Relaxed surfaces of ZnFe7Si4O16 (Cm)

Miller indices refer to the conventional cell with roughly a = 9.7 Å, b = 12.2 Å, c = 10.5 Å, beta = 90.1°. A slab's termination, or an adsorbate's site, needn't be the most stable one. Unless it was free, the lattice is the bulk crystal's, which may come from another functional.

A (001) slab (14 Fe, 32 O, 8 Si and 2 Zn atoms, net moment 8 μB), relaxed in r2SCAN+U with the first 18 atoms held:
56
Lattice="7.7696 0 0 -1.7932 7.5598 0 0 0 24.012" pbc="T T F"
Fe 4.06 0.236 6.217
Fe -0.707 4.011 6.215
O 3.108 1.825 6.362
O 1.056 3.447 6.364
O 6.11 5.602 6.365
O 4.039 7.247 6.379
Si 1.682 2.128 7.081
Si 4.701 5.947 7.092
O 0.69 0.874 7.247
O 3.707 4.693 7.299
O 6.228 2.918 7.634
O 1.398 6.732 7.635
Zn 6.639 0.929 8.119
Fe 4.145 2.865 8.116
Fe 1.828 4.694 8.116
Zn -0.63 6.681 8.134
O 2.115 2.675 8.597
O 5.166 6.53 8.597
O 4.656 1.005 9.048
O -0.096 4.762 9.05
Si 6.662 3.497 9.155
Si 1.865 7.289 9.155
O 7.244 2.147 9.87
O 5.223 3.794 9.859
O 2.486 5.958 9.859
O 0.418 7.545 9.871
Fe 1.44 1.823 10.398
Fe 4.44 5.616 10.392
Fe 5.323 1.818 11.055
Fe 0.543 5.597 11.056
O 3.371 2.161 11.578
O 1.327 3.777 11.578
O -1.41 5.943 11.584
O 4.316 7.557 11.584
Si 2.77 3.502 12.279
Si 5.758 7.282 12.287
O 0.788 0.995 12.406
O 3.775 4.773 12.396
O 5.992 2.665 12.894
O 1.212 6.444 12.894
Fe 2.713 0.904 13.366
Fe 0.255 2.847 13.366
Fe 5.7 4.683 13.362
Fe 3.244 6.625 13.362
O 2.336 2.953 13.8
O 5.322 6.73 13.806
O 4.565 0.858 14.221
O -0.217 4.638 14.221
Si 5.558 2.115 14.407
Si 0.777 5.895 14.407
O 6.977 1.798 15.127
O 4.922 3.421 15.127
O 2.194 5.578 15.128
O 0.141 7.202 15.127
Fe 0.174 0.218 15.249
Fe 3.163 3.999 15.244

A (001) slab with H2O added as an adsorbate (14 Fe, 2 H, 33 O, 8 Si and 2 Zn atoms, net moment 8 μB), relaxed in r2SCAN+U with the first 18 atoms held:
59
Lattice="7.7696 0 0 -1.7932 7.5598 0 0 0 24.012" pbc="T T F"
Fe 0.188 0.239 6.215
Fe 3.176 4.018 6.222
O 6.982 1.809 6.362
O 4.93 3.43 6.363
O 2.199 5.588 6.362
O 0.149 7.211 6.363
Si 5.563 2.122 7.085
Si 0.781 5.902 7.085
O 4.569 0.864 7.258
O -0.214 4.645 7.258
O 5.325 6.736 7.643
O 2.339 2.959 7.653
Fe 2.72 0.908 8.122
Fe 0.256 2.857 8.122
Fe 5.706 4.687 8.124
Fe 3.244 6.634 8.124
O 5.994 2.668 8.6
O 1.213 6.448 8.6
O 0.796 0.988 9.065
O 3.781 4.777 9.077
Si 2.764 3.514 9.177
Si 5.756 7.283 9.17
O 6.112 0.009 9.882
O 3.359 2.171 9.89
O 1.321 3.79 9.878
O 6.337 5.942 9.894
Fe 5.315 1.82 10.402
Fe 0.54 5.591 10.43
Fe 1.507 1.778 11.066
Fe 4.475 5.59 11.1
O -0.452 2.137 11.563
O 5.271 3.761 11.597
O 2.54 5.892 11.632
O 0.465 7.484 11.567
Si 6.702 3.463 12.315
Si 1.901 7.235 12.29
O 4.692 0.952 12.394
O -0.07 4.733 12.469
O 2.17 2.607 12.89
O 5.156 6.502 12.981
Zn 6.758 0.89 13.138
Fe 4.194 2.797 13.378
Fe 1.859 4.633 13.398
Zn -0.574 6.533 13.541
O 6.256 2.797 13.776
O 1.459 6.698 13.824
O 0.721 0.804 14.241
O 3.744 4.619 14.217
Si 1.717 2.068 14.399
Si 4.74 5.863 14.478
O 3.135 1.742 15.134
O 1.07 3.395 15.077
O 6.192 5.438 15.097
Fe 4.129 0.174 15.247
Fe -0.78 3.709 15.435
O 4.092 7.075 15.361
H 6.57 1.05 16.062
O 6.565 1.909 16.553
H 7.071 1.744 17.353

A (001) slab with H2O added as an adsorbate (14 Fe, 2 H, 33 O, 8 Si and 2 Zn atoms, net moment 8 μB), relaxed in r2SCAN+U with the first 18 atoms held:
59
Lattice="7.7696 0 0 -1.7932 7.5598 0 0 0 24.012" pbc="T T F"
Fe 4.06 0.236 6.217
Fe -0.707 4.011 6.215
O 3.108 1.825 6.362
O 1.056 3.447 6.364
O 6.11 5.602 6.365
O 4.039 7.247 6.379
Si 1.682 2.128 7.081
Si 4.701 5.947 7.092
O 0.69 0.874 7.247
O 3.707 4.693 7.299
O 6.228 2.918 7.634
O 1.398 6.732 7.635
Zn 6.639 0.929 8.119
Fe 4.145 2.865 8.116
Fe 1.828 4.694 8.116
Zn -0.63 6.681 8.134
O 2.115 2.675 8.597
O 5.166 6.53 8.597
O 4.662 0.999 9.047
O -0.091 4.759 9.051
Si 6.656 3.503 9.154
Si 1.861 7.291 9.156
O 5.216 3.81 9.845
O 2.206 0.001 9.865
O 7.228 2.152 9.878
O 2.468 5.96 9.874
Fe 1.444 1.83 10.393
Fe 4.442 5.608 10.401
Fe 5.368 1.786 11.049
Fe 0.576 5.573 11.066
O 3.437 2.148 11.575
O 1.375 3.746 11.561
O -1.36 5.893 11.601
O 4.353 7.498 11.58
Si 2.808 3.474 12.293
Si 5.798 7.237 12.282
O 0.82 0.955 12.383
O 3.806 4.749 12.429
O 6.059 2.61 12.886
O 1.234 6.416 12.938
Fe 2.773 0.876 13.253
Fe 0.297 2.822 13.375
Fe 5.732 4.643 13.393
Fe 3.289 6.562 13.417
O 2.346 2.881 13.772
O 5.38 6.707 13.815
O 4.589 0.823 14.225
O -0.182 4.614 14.266
Si 5.588 2.087 14.394
Si 0.839 5.848 14.455
O 4.932 3.413 15.058
O 2.269 5.465 15.122
Fe 0.234 0.195 15.236
O 6.986 1.749 15.155
O 0.226 7.155 15.241
Fe 3.092 3.768 15.439
H 2.691 1.117 16.072
O 2.69 1.964 16.579
H 3.286 1.809 17.318

A (001) slab with H2O added as an adsorbate (14 Fe, 2 H, 33 O, 8 Si and 2 Zn atoms, net moment 8 μB), relaxed in r2SCAN+U with the first 18 atoms held:
59
Lattice="7.7696 0 0 -1.7932 7.5598 0 0 0 24.012" pbc="T T F"
Fe 0.188 0.239 6.215
Fe 3.176 4.018 6.222
O 6.982 1.809 6.362
O 4.93 3.43 6.363
O 2.199 5.588 6.362
O 0.149 7.211 6.363
Si 5.563 2.122 7.085
Si 0.781 5.902 7.085
O 4.569 0.864 7.258
O -0.214 4.645 7.258
O 5.325 6.736 7.643
O 2.339 2.959 7.653
Fe 2.72 0.908 8.122
Fe 0.256 2.857 8.122
Fe 5.706 4.687 8.124
Fe 3.244 6.634 8.124
O 5.994 2.668 8.6
O 1.213 6.448 8.6
O 0.795 0.989 9.063
O 3.781 4.778 9.078
Si 2.764 3.515 9.177
Si 5.756 7.283 9.17
O 6.113 0.01 9.883
O 3.36 2.173 9.889
O 1.321 3.791 9.877
O 6.34 5.943 9.893
Fe 5.314 1.822 10.402
Fe 0.538 5.592 10.432
Fe 1.505 1.785 11.064
Fe 4.471 5.595 11.102
O -0.458 2.146 11.553
O 5.264 3.769 11.596
O 2.532 5.9 11.627
O 0.461 7.494 11.568
Si 6.696 3.469 12.311
Si 1.896 7.242 12.29
O 4.687 0.959 12.391
O -0.076 4.738 12.467
O 2.165 2.613 12.887
O 5.153 6.506 12.982
Zn 6.761 0.89 13.126
Fe 4.182 2.806 13.365
Fe 1.855 4.643 13.401
Zn -0.577 6.54 13.547
O 6.247 2.787 13.767
O 1.456 6.705 13.824
O 0.713 0.818 14.247
O 3.748 4.624 14.221
Si 1.699 2.094 14.4
Si 4.755 5.862 14.484
O 3.119 1.757 15.139
O 1.038 3.427 15.053
O 6.207 5.435 15.094
Fe 4.118 0.185 15.24
O 4.087 7.077 15.36
Fe 6.904 3.608 15.482
H 6.499 0.992 16.082
O 6.532 1.847 16.596
H 7.174 1.686 17.294

A (001) slab with H2O added as an adsorbate (14 Fe, 2 H, 33 O, 8 Si and 2 Zn atoms, net moment 8 μB), relaxed in r2SCAN+U with the first 18 atoms held:
59
Lattice="7.7696 0 0 -1.7932 7.5598 0 0 0 24.012" pbc="T T F"
Fe 0.188 0.239 6.215
Fe 3.176 4.018 6.222
O 6.982 1.809 6.362
O 4.93 3.43 6.363
O 2.199 5.588 6.362
O 0.149 7.211 6.363
Si 5.563 2.122 7.085
Si 0.781 5.902 7.085
O 4.569 0.864 7.258
O -0.214 4.645 7.258
O 5.325 6.736 7.643
O 2.339 2.959 7.653
Fe 2.72 0.908 8.122
Fe 0.256 2.857 8.122
Fe 5.706 4.687 8.124
Fe 3.244 6.634 8.124
O 5.994 2.668 8.6
O 1.213 6.448 8.6
O 0.794 0.989 9.063
O 3.779 4.778 9.077
Si 2.764 3.513 9.177
Si 5.756 7.283 9.17
O 6.113 0.008 9.883
O 3.361 2.172 9.888
O 1.322 3.789 9.879
O 6.342 5.943 9.891
Fe 5.314 1.822 10.403
Fe 0.539 5.593 10.431
Fe 1.499 1.788 11.066
Fe 4.463 5.596 11.1
O -0.465 2.148 11.557
O 5.26 3.774 11.596
O 2.522 5.904 11.623
O 0.45 7.497 11.577
Si 6.691 3.473 12.312
Si 1.889 7.244 12.294
O 4.681 0.961 12.393
O -0.078 4.742 12.466
O 2.158 2.613 12.892
O 5.14 6.515 12.978
Zn 6.747 0.902 13.137
Fe 4.184 2.801 13.378
Fe 1.851 4.641 13.398
Zn -0.587 6.548 13.524
O 6.248 2.806 13.772
O 1.451 6.704 13.827
O 0.707 0.812 14.244
O 3.737 4.625 14.209
Si 1.704 2.076 14.402
Si 4.729 5.871 14.475
O 3.12 1.747 15.138
O 1.059 3.406 15.076
O 6.181 5.453 15.092
Fe 4.114 0.18 15.255
Fe -0.788 3.73 15.431
O 4.075 7.074 15.362
H 6.554 1.08 16.058
O 6.506 1.943 16.538
H 6.935 1.789 17.384

A (001) slab with H2O added as an adsorbate (14 Fe, 2 H, 33 O, 8 Si and 2 Zn atoms, net moment 8 μB), relaxed in r2SCAN+U with the first 18 atoms held:
59
Lattice="7.7696 0 0 -1.7932 7.5598 0 0 0 24.012" pbc="T T F"
Fe 4.06 0.236 6.217
Fe -0.707 4.011 6.215
O 3.108 1.825 6.362
O 1.056 3.447 6.364
O 6.11 5.602 6.365
O 4.039 7.247 6.379
Si 1.682 2.128 7.081
Si 4.701 5.947 7.092
O 0.69 0.874 7.247
O 3.707 4.693 7.299
O 6.228 2.918 7.634
O 1.398 6.732 7.635
Zn 6.639 0.929 8.119
Fe 4.145 2.865 8.116
Fe 1.828 4.694 8.116
Zn -0.63 6.681 8.134
O 2.115 2.675 8.597
O 5.166 6.53 8.597
O 4.658 1.005 9.047
O -0.093 4.758 9.048
Si 6.661 3.496 9.156
Si 1.862 7.293 9.154
O 7.238 2.147 9.876
O 5.225 3.799 9.861
O 2.479 5.961 9.862
O 0.414 7.551 9.864
Fe 1.439 1.817 10.405
Fe 4.439 5.621 10.383
Fe 0.568 5.58 11.05
Fe 5.333 1.807 11.064
O 3.386 2.131 11.583
O 1.335 3.745 11.583
O -1.377 5.951 11.564
O 4.337 7.554 11.571
Si 2.785 3.476 12.272
Si 5.771 7.274 12.296
O 0.798 0.986 12.435
O 3.789 4.748 12.365
O 5.985 2.657 12.941
O 1.251 6.409 12.885
Fe 5.744 4.672 13.237
Fe 2.724 0.881 13.4
Fe 0.279 2.802 13.418
Fe 3.263 6.612 13.364
O 2.377 2.946 13.808
O 5.314 6.669 13.771
O -0.218 4.62 14.224
O 4.58 0.844 14.263
Si 0.782 5.883 14.394
Si 5.599 2.08 14.457
O 7.033 1.697 15.114
O 2.185 5.544 15.145
O 0.131 7.209 15.062
Fe 3.207 3.996 15.23
O 4.983 3.375 15.258
Fe 0.083 0 15.437
H 5.642 4.897 16.058
O 5.598 5.756 16.543
H 6.049 5.603 17.376

A (001) slab with NH3 added as an adsorbate (14 Fe, 3 H, 1 N, 32 O, 8 Si and 2 Zn atoms, net moment 8 μB), relaxed in r2SCAN+U with the first 18 atoms held:
60
Lattice="7.7696 0 0 -1.7932 7.5598 0 0 0 24.012" pbc="T T F"
Fe 4.06 0.236 6.217
Fe -0.707 4.011 6.215
O 3.108 1.825 6.362
O 1.056 3.447 6.364
O 6.11 5.602 6.365
O 4.039 7.247 6.379
Si 1.682 2.128 7.081
Si 4.701 5.947 7.092
O 0.69 0.874 7.247
O 3.707 4.693 7.299
O 6.228 2.918 7.634
O 1.398 6.732 7.635
Zn 6.639 0.929 8.119
Fe 4.145 2.865 8.116
Fe 1.828 4.694 8.116
Zn -0.63 6.681 8.134
O 2.115 2.675 8.597
O 5.166 6.53 8.597
O 4.65 1.01 9.047
O -0.099 4.766 9.048
Si 6.666 3.495 9.155
Si 1.866 7.289 9.155
O 7.251 2.145 9.862
O 5.229 3.787 9.866
O 2.496 5.961 9.855
O 0.421 7.534 9.88
Fe 1.431 1.823 10.402
Fe 4.441 5.622 10.387
Fe 5.289 1.85 11.055
Fe 0.518 5.619 11.062
O 6.086 0.049 11.578
O 3.32 2.174 11.567
O 1.277 3.802 11.577
O 6.332 5.983 11.576
Si 2.725 3.521 12.261
Si 5.727 7.314 12.301
O 0.761 1.021 12.432
O 3.736 4.787 12.37
O 5.915 2.715 12.907
O 1.219 6.432 12.932
Fe 5.66 4.728 13.345
Fe 3.218 6.682 13.289
Fe 2.662 0.918 13.409
Fe 0.203 2.863 13.387
O 2.295 2.98 13.787
O 5.256 6.743 13.785
O -0.269 4.668 14.244
O 4.527 0.882 14.26
Si 5.522 2.148 14.423
Si 0.727 5.926 14.444
O 6.964 1.82 15.084
O 0.051 7.256 15.08
O 4.868 3.438 15.188
Fe 3.089 4.007 15.219
O 2.098 5.587 15.263
Fe 0.025 0.138 15.447
H 3.838 6.492 16.373
H 5.121 5.494 16.588
N 4.798 6.452 16.724
H 4.759 6.617 17.723

A (001) slab with NH3 added as an adsorbate (14 Fe, 3 H, 1 N, 32 O, 8 Si and 2 Zn atoms, net moment 8 μB), relaxed in r2SCAN+U with the first 18 atoms held:
60
Lattice="7.7696 0 0 -1.7932 7.5598 0 0 0 24.012" pbc="T T F"
Fe 4.06 0.236 6.217
Fe -0.707 4.011 6.215
O 3.108 1.825 6.362
O 1.056 3.447 6.364
O 6.11 5.602 6.365
O 4.039 7.247 6.379
Si 1.682 2.128 7.081
Si 4.701 5.947 7.092
O 0.69 0.874 7.247
O 3.707 4.693 7.299
O 6.228 2.918 7.634
O 1.398 6.732 7.635
Zn 6.639 0.929 8.119
Fe 4.145 2.865 8.116
Fe 1.828 4.694 8.116
Zn -0.63 6.681 8.134
O 2.115 2.675 8.597
O 5.166 6.53 8.597
O 4.656 1.007 9.046
O -0.095 4.763 9.048
Si 6.664 3.497 9.155
Si 1.865 7.291 9.155
O 7.242 2.147 9.87
O 5.226 3.796 9.861
O 2.488 5.962 9.861
O 0.418 7.543 9.871
Fe 1.436 1.817 10.402
Fe 4.444 5.62 10.384
Fe 5.319 1.827 11.058
Fe 0.553 5.595 11.06
O 6.121 0.014 11.57
O 3.364 2.147 11.567
O 1.316 3.767 11.569
O -1.396 5.957 11.571
Si 2.763 3.491 12.256
Si 5.763 7.287 12.295
O 0.791 0.998 12.423
O 3.768 4.763 12.375
O 5.952 2.687 12.919
O 1.242 6.41 12.922
Fe 5.719 4.694 13.304
Fe 3.25 6.645 13.302
Fe 2.698 0.891 13.409
Fe 0.247 2.829 13.406
O 2.333 2.946 13.782
O 5.297 6.698 13.773
O 4.579 0.843 14.254
O -0.232 4.647 14.256
Si 5.585 2.1 14.436
Si 0.758 5.917 14.439
O 7.039 1.752 15.067
O 0.084 7.248 15.074
O 4.917 3.373 15.229
Fe 3.137 3.963 15.205
O 2.153 5.56 15.229
Fe 5.955 7.538 15.495
H 5.165 5.235 16.44
H 3.886 6.288 16.457
N 4.875 6.182 16.708
H 4.949 6.257 17.716

A (001) slab with NH3 added as an adsorbate (14 Fe, 3 H, 1 N, 32 O, 8 Si and 2 Zn atoms, net moment 8 μB), relaxed in r2SCAN+U with the first 18 atoms held:
60
Lattice="7.7696 0 0 -1.7932 7.5598 0 0 0 24.012" pbc="T T F"
Fe 0.188 0.239 6.215
Fe 3.176 4.018 6.222
O 6.982 1.809 6.362
O 4.93 3.43 6.363
O 2.199 5.588 6.362
O 0.149 7.211 6.363
Si 5.563 2.122 7.085
Si 0.781 5.902 7.085
O 4.569 0.864 7.258
O -0.214 4.645 7.258
O 5.325 6.736 7.643
O 2.339 2.959 7.653
Fe 2.72 0.908 8.122
Fe 0.256 2.857 8.122
Fe 5.706 4.687 8.124
Fe 3.244 6.634 8.124
O 5.994 2.668 8.6
O 1.213 6.448 8.6
O 0.782 1 9.062
O 3.778 4.78 9.077
Si 2.778 3.503 9.177
Si 5.758 7.283 9.169
O 3.374 2.163 9.883
O 1.336 3.778 9.888
O -1.407 5.949 9.883
O 4.319 7.544 9.888
Fe 5.317 1.812 10.425
Fe 0.543 5.595 10.406
Fe 1.405 1.862 11.069
Fe 4.43 5.633 11.099
O 2.203 0.032 11.56
O 7.207 2.16 11.56
O 5.174 3.806 11.613
O 2.474 5.988 11.602
Si 6.625 3.497 12.28
Si 1.843 7.312 12.312
O -0.134 4.762 12.396
O 4.639 1.019 12.458
O 2.041 2.702 12.91
O 5.189 6.478 12.977
Zn -0.654 6.773 13.199
Fe 1.769 4.724 13.344
Fe 4.091 2.865 13.387
Zn 6.524 0.915 13.516
O 6.19 2.924 13.802
O 1.31 6.739 13.781
O 3.63 4.697 14.197
O 0.635 0.884 14.265
Si 1.634 2.141 14.425
Si 4.643 5.93 14.471
O 3.077 1.815 15.095
O 3.93 7.268 15.072
O 0.989 3.447 15.178
Fe -0.805 3.986 15.239
Fe 3.877 0.117 15.447
O 5.932 5.527 15.371
H 0.009 6.384 16.419
H 1.303 5.376 16.45
N 0.992 6.317 16.694
H 1.028 6.395 17.704

A (001) slab with NH3 added as an adsorbate (14 Fe, 3 H, 1 N, 32 O, 8 Si and 2 Zn atoms, net moment 8 μB), relaxed in r2SCAN+U with the first 18 atoms held:
60
Lattice="7.7696 0 0 -1.7932 7.5598 0 0 0 24.012" pbc="T T F"
Fe 4.06 0.236 6.217
Fe -0.707 4.011 6.215
O 3.108 1.825 6.362
O 1.056 3.447 6.364
O 6.11 5.602 6.365
O 4.039 7.247 6.379
Si 1.682 2.128 7.081
Si 4.701 5.947 7.092
O 0.69 0.874 7.247
O 3.707 4.693 7.299
O 6.228 2.918 7.634
O 1.398 6.732 7.635
Zn 6.639 0.929 8.119
Fe 4.145 2.865 8.116
Fe 1.828 4.694 8.116
Zn -0.63 6.681 8.134
O 2.115 2.675 8.597
O 5.166 6.53 8.597
O 4.655 1.006 9.046
O -0.095 4.761 9.048
Si 6.663 3.497 9.155
Si 1.865 7.291 9.155
O 7.241 2.147 9.871
O 5.225 3.797 9.86
O 2.487 5.961 9.861
O 0.417 7.543 9.87
Fe 1.435 1.817 10.401
Fe 4.443 5.621 10.388
Fe 5.321 1.823 11.057
Fe 0.55 5.594 11.058
O 6.12 0.012 11.577
O 3.366 2.147 11.57
O 1.316 3.766 11.572
O -1.397 5.955 11.576
Si 2.764 3.491 12.26
Si 5.763 7.285 12.3
O 0.791 0.997 12.426
O 3.767 4.763 12.374
O 5.949 2.692 12.915
O 1.245 6.411 12.914
Fe 5.713 4.699 13.319
Fe 3.258 6.636 13.323
Fe 2.703 0.886 13.392
Fe 0.244 2.832 13.395
O 2.335 2.944 13.785
O 5.309 6.706 13.785
O 4.57 0.848 14.249
O -0.221 4.637 14.252
Si 5.565 2.11 14.429
Si 0.776 5.898 14.429
O 7.011 1.773 15.079
O 0.115 7.223 15.088
O 4.919 3.387 15.219
Fe 3.143 3.963 15.215
O 2.176 5.561 15.206
Fe 0.084 0.1 15.448
H 3.968 6.375 16.402
H 5.259 5.368 16.478
N 4.942 6.312 16.703
H 4.953 6.404 17.712
